Relaxed surfaces of Zn5Mg3Pt4O16 (P2)

Miller indices refer to the conventional cell with roughly a = 6.0 Å, b = 6.0 Å, c = 8.5 Å, beta = 90.1°. A slab's termination, or an adsorbate's site, needn't be the most stable one. Unless it was free, the lattice is the bulk crystal's, which may come from another functional.

A (001) slab (12 Mg, 64 O, 16 Pt and 20 Zn atoms), relaxed in r2SCAN with the first 58 atoms held:
112
Lattice="8.5081 0 0 0.0331 8.5081 0 0 0 31.3538" pbc="T T F"
Zn 2.137 0.003 11.406
Zn 6.407 4.257 11.406
O 7.363 1.022 12.403
O 1.168 3.296 12.362
O 3.126 5.276 12.403
O 5.439 7.55 12.362
Pt 5.354 1.088 12.468
O 5.294 3.093 12.522
Mg 3.254 3.235 12.469
Pt 1.117 5.342 12.468
O 1.057 7.347 12.522
Mg 7.525 7.489 12.469
O 3.306 1.15 12.578
O 7.577 5.405 12.578
Zn 8.506 2.141 13.524
Zn 4.269 6.395 13.524
O 5.213 1.143 14.484
O 3.212 3.103 14.527
O 0.975 5.397 14.484
O 7.483 7.357 14.527
Pt 3.173 1.097 14.6
Zn 5.242 3.291 14.6
Pt 7.444 5.351 14.6
Zn 1.005 7.545 14.6
O 1.167 1.066 14.674
O 7.39 3.312 14.717
O 5.437 5.32 14.674
O 3.153 7.566 14.717
Zn 6.379 0.022 15.677
Zn 2.142 4.276 15.677
O 3.119 0.964 16.622
O 7.39 5.218 16.622
Mg 1.035 1.025 16.732
O 5.439 3.238 16.679
Pt 7.445 3.17 16.733
Mg 5.305 5.279 16.732
Pt 3.207 7.424 16.733
O 1.202 7.492 16.679
O 7.503 1.161 16.798
O 0.982 3.111 16.839
O 3.265 5.415 16.798
O 5.253 7.365 16.839
Zn 4.272 2.129 17.795
Zn 0.034 6.383 17.795
O 1.041 1.16 18.792
O 7.578 3.108 18.754
O 5.312 5.414 18.792
O 3.34 7.362 18.754
Mg 7.508 1.022 18.859
Pt 1.116 3.168 18.859
O 3.125 3.235 18.926
Mg 3.27 5.277 18.859
Pt 5.387 7.422 18.859
O 7.396 7.489 18.926
O 5.422 0.961 18.964
O 1.185 5.215 18.964
Zn 2.143 0.009 19.923
Zn 6.414 4.263 19.923
Zn 1.373 5.046 7.929
O 7.492 5.199 8.007
O 3.008 0.895 8.081
O 1.158 7.313 8.079
O 5.442 3.278 8.158
Mg 5.392 5.274 8.237
O 3.237 5.411 8.246
Mg 1.022 0.917 8.266
O 7.566 1.202 8.306
O 0.956 3.142 8.306
Pt 7.389 3.164 8.274
O 5.171 7.325 8.345
Pt 3.16 7.447 8.27
Zn 4.22 2.053 9.069
Zn 8.259 6.488 9.222
O 7.605 3.125 10.23
O 3.319 7.283 10.221
Mg 7.45 1.016 10.298
O 1.022 1.123 10.307
Pt 1.129 3.139 10.342
Mg 3.299 5.19 10.327
O 5.319 5.39 10.275
Pt 5.347 7.408 10.338
O 5.368 0.946 10.442
O 3.124 3.176 10.398
O 1.179 5.191 10.421
O 7.327 7.518 10.461
O 7.366 1.074 20.929
O 1.133 3.305 20.894
O 3.07 5.254 20.881
O 5.441 7.564 20.904
Pt 5.371 1.099 20.984
O 5.287 3.119 20.979
Mg 3.23 3.249 21.034
Pt 1.085 5.352 20.986
O 1.067 7.364 21.007
Mg 7.569 7.57 20.988
O 3.339 1.139 21.105
O 7.565 5.471 21.11
Zn 3.935 6.32 22.147
Zn 8.425 2.22 22.231
O 5.188 1.016 23.019
O 3.401 3.068 23.041
O 0.896 5.419 22.973
Pt 3.124 1.091 23.062
Zn 5.287 3.33 23.085
Pt 7.396 5.364 23.063
O 7.556 7.376 23.065
Zn 1.096 7.542 23.1
O 1.173 1.048 23.179
O 7.197 3.398 23.243
O 5.409 5.658 23.32
O 3.1 7.597 23.323
Zn 5.686 7.693 23.431

A (001) slab (6 Mg, 32 O, 8 Pt and 10 Zn atoms), relaxed in r2SCAN with the first 28 atoms held:
56
Lattice="6.0045 0 0 0 6.0278 0 0 0 30.3935" pbc="T T F"
Zn 1.506 1.516 11.406
O 4.494 3.154 12.362
O 4.472 5.938 12.403
Mg 0.004 4.589 12.469
Pt 3.008 4.561 12.468
O 1.545 5.934 12.522
O 1.518 3.154 12.578
Zn 4.486 1.51 13.524
O 0.068 4.466 14.527
O 2.869 4.5 14.484
Zn 1.368 0.009 14.6
Pt 1.462 3.022 14.6
O 2.869 1.545 14.717
O 0.068 1.579 14.674
Zn 4.486 4.535 15.677
O 1.518 2.891 16.622
O 1.545 0.111 16.679
Mg 0.004 1.456 16.732
Pt 3.008 1.484 16.733
O 4.472 0.107 16.798
O 4.494 2.891 16.839
Zn 1.506 4.529 17.795
O 3.146 1.534 18.754
O 5.918 1.556 18.792
Mg 4.574 0.013 18.859
Pt 4.548 3.027 18.859
O 5.918 4.497 18.926
O 3.146 4.519 18.964
Zn 3.461 4.64 7.874
O 1.542 2.802 7.992
O 1.802 5.863 8.004
Pt 3.036 1.459 8.118
O 4.589 0.134 8.216
Mg 0.23 1.302 8.258
O 4.386 2.969 8.29
Zn 1.327 4.265 9.25
O 3.163 1.535 10.327
O 5.933 1.551 10.252
Pt 4.52 3.014 10.337
Mg 4.56 0.043 10.352
O 3.119 4.492 10.417
O 5.867 4.507 10.412
Zn 1.507 1.486 19.894
O 4.465 3.15 20.888
O 1.511 5.906 20.946
O 4.417 5.949 20.923
Pt 2.98 4.565 20.986
Mg 5.938 4.612 21.034
O 1.509 3.155 21.073
Zn 4.394 1.459 22.217
O 2.788 4.468 22.948
Pt 1.417 2.944 23.014
O 0.201 4.488 23.044
Zn 1.403 6.026 23.081
O 2.707 1.45 23.171
O 0.083 1.51 23.163

A (110) slab (9 Mg, 48 O, 12 Pt and 15 Zn atoms), relaxed in r2SCAN with the first 30 atoms held:
84
Lattice="8.5081 0 0 0.0061 8.5169 0 0 0 27.099" pbc="T T F"
Zn 6.34 1.07 11.414
Zn 2.104 5.317 11.431
O 3.081 0.109 12.378
O 5.373 6.271 12.392
Zn 0.938 8.51 12.399
O 1.13 2.071 12.453
Pt 3.135 2.125 12.521
Pt 5.315 4.252 12.524
O 7.323 4.319 12.457
Mg 7.458 6.379 12.453
O 5.181 2.232 12.581
O 3.268 4.147 12.585
O 0.991 6.432 12.595
O 7.417 8.437 12.586
Zn 4.202 7.433 13.548
Zn 8.47 3.187 13.563
O 3.193 2.19 14.53
O 5.24 4.183 14.533
O 7.511 6.487 14.538
O 0.909 8.393 14.547
O 5.365 0.065 14.624
Pt 1.05 6.377 14.6
Pt 7.377 8.509 14.592
O 7.318 2.014 14.727
Mg 5.233 2.123 14.667
Mg 3.198 4.25 14.67
O 1.112 4.355 14.732
O 3.06 6.311 14.666
Zn 2.07 1.067 15.668
Zn 6.341 5.314 15.685
O 7.667 0.107 7.903
O 1.003 6.248 8.029
Zn 5.159 0.081 8.226
O 5.441 1.945 8.165
O 3.07 4.366 8.179
Pt 7.433 2.063 8.333
Pt 1.084 4.265 8.345
Mg 3.173 6.305 8.28
O 5.376 6.632 8.344
O 3.068 8.34 8.33
Zn 1.093 8.507 8.318
O 0.936 2.219 8.408
O 7.566 4.101 8.399
Zn 7.549 6.66 8.462
Zn 4.244 3.167 9.129
O 7.478 2.205 10.294
O 0.974 4.17 10.303
O 3.244 6.495 10.315
O 5.205 8.395 10.348
O 1.178 0.101 10.354
Mg 1.046 2.131 10.436
Mg 7.403 4.253 10.411
O 7.274 6.29 10.382
Pt 5.295 6.389 10.357
Pt 3.158 8.515 10.358
O 3.126 2.024 10.47
O 5.333 4.353 10.468
O 7.379 0.098 16.636
O 1.052 6.275 16.649
O 5.421 2.041 16.728
O 2.998 4.347 16.735
Mg 3.125 6.38 16.702
Zn 5.245 8.509 16.653
Pt 7.398 2.119 16.76
O 0.94 2.228 16.809
O 7.476 4.142 16.81
Pt 1.019 4.25 16.766
O 5.196 6.435 16.83
O 3.15 8.42 16.836
Zn 8.451 7.44 18.004
Zn 5.228 2.204 18.714
Zn 3.187 4.109 18.708
O 3.265 6.475 18.727
O 5.118 8.386 18.713
Pt 3.089 0 18.79
Mg 0.976 2.039 18.845
O 7.315 2.286 18.779
O 1.088 4.067 18.784
Mg 7.42 4.316 18.845
Pt 5.291 6.343 18.784
O 1.114 0.105 18.971
O 7.268 6.249 18.953
O 3.224 2.001 19.115
O 5.184 4.346 19.119

A (001) slab (12 Mg, 64 O, 16 Pt and 20 Zn atoms), relaxed in r2SCAN:
112
Lattice="6.0278 0 0 0 12.0089 0 0 0 31.5861" pbc="T T F"
O 4.558 9.279 7.149
Zn 6.017 10.609 7.241
O 4.464 11.938 7.2
Pt 3.026 10.582 7.344
O 1.569 9.177 7.449
O 1.5 11.842 7.354
Zn 4.531 1.222 8.525
Zn 4.608 8.064 8.538
Mg 1.397 0.049 9.333
O 0.128 4.506 9.334
O 2.835 4.491 9.261
O 2.894 10.491 9.301
Mg 1.5 5.954 9.449
Pt 1.494 9.014 9.423
O 2.862 1.533 9.525
O 0.067 1.583 9.524
Pt 1.461 3.093 9.457
O 0.161 7.516 9.468
O 2.925 7.521 9.486
O 0.106 10.458 9.458
Zn 4.461 4.501 10.333
Zn 4.551 10.497 10.537
O 1.55 0.078 11.448
O 1.537 2.84 11.414
Mg 6.02 1.414 11.534
Pt 3.013 1.452 11.535
O 1.564 6.077 11.487
Mg 0.028 7.409 11.543
Pt 3.039 7.437 11.532
O 1.544 8.828 11.482
O 4.467 0.089 11.617
O 4.505 2.86 11.639
O 4.512 6.064 11.579
O 4.525 8.836 11.637
Zn 1.526 4.516 12.624
Zn 1.52 10.486 12.581
O 3.167 7.487 13.549
O 3.16 1.499 13.563
O 5.955 1.524 13.586
Mg 4.599 5.972 13.64
O 5.939 7.512 13.603
Pt 4.569 2.981 13.657
O 5.949 4.435 13.716
Pt 4.567 8.982 13.661
O 5.933 10.455 13.71
Mg 4.591 11.997 13.679
O 3.163 4.464 13.771
O 3.162 10.477 13.772
Zn 1.518 1.496 14.728
Zn 1.519 7.511 14.707
O 4.509 3.117 15.682
O 4.475 5.915 15.71
O 4.508 9.122 15.673
O 4.476 11.924 15.73
Pt 3.031 4.524 15.793
Zn 0.014 4.617 15.799
Pt 3.031 10.529 15.793
Zn 0.02 10.622 15.787
O 1.554 3.118 15.913
O 1.586 5.92 15.856
O 1.553 9.122 15.905
O 1.587 11.92 15.876
Zn 4.543 1.506 16.879
Zn 4.544 7.501 16.858
O 2.9 4.472 17.814
O 2.899 10.469 17.815
Pt 1.495 2.977 17.925
O 0.129 4.45 17.876
Mg 1.471 5.992 17.907
Pt 1.493 8.986 17.929
O 0.113 10.439 17.87
Mg 1.463 11.976 17.946
O 0.124 1.507 17.983
O 2.895 1.482 18.037
O 0.107 7.528 18
O 2.902 7.504 18.023
Zn 4.542 4.481 19.005
Zn 4.536 10.52 18.962
O 1.537 2.831 19.949
O 1.557 8.864 19.947
O 1.55 0.059 20.007
Mg 0.007 1.405 20.043
O 1.595 6.094 19.969
O 4.498 0.072 20.1
Pt 3.023 1.433 20.054
O 4.518 2.823 20.104
O 4.512 6.082 20.138
Mg 0.043 7.419 20.052
Pt 3.049 7.457 20.051
O 4.525 8.844 20.173
Zn 1.511 4.492 21.049
Zn 1.601 10.506 21.253
O 3.137 1.516 22.1
O 5.901 1.511 22.118
O 5.956 4.454 22.128
O 3.2 7.538 22.061
O 5.995 7.588 22.062
Pt 4.601 9.098 22.129
Mg 4.562 11.958 22.138
Pt 4.568 3.009 22.163
O 3.168 4.486 22.285
Mg 4.665 6.053 22.253
O 3.227 10.496 22.325
O 5.934 10.511 22.252
Zn 1.454 2.06 23.048
Zn 1.531 7.226 23.061
O 4.493 3.173 24.138
Pt 3.036 4.577 24.242
O 4.562 5.837 24.232
Zn 0.046 4.605 24.346
O 1.504 3.274 24.437
O 1.599 5.933 24.386
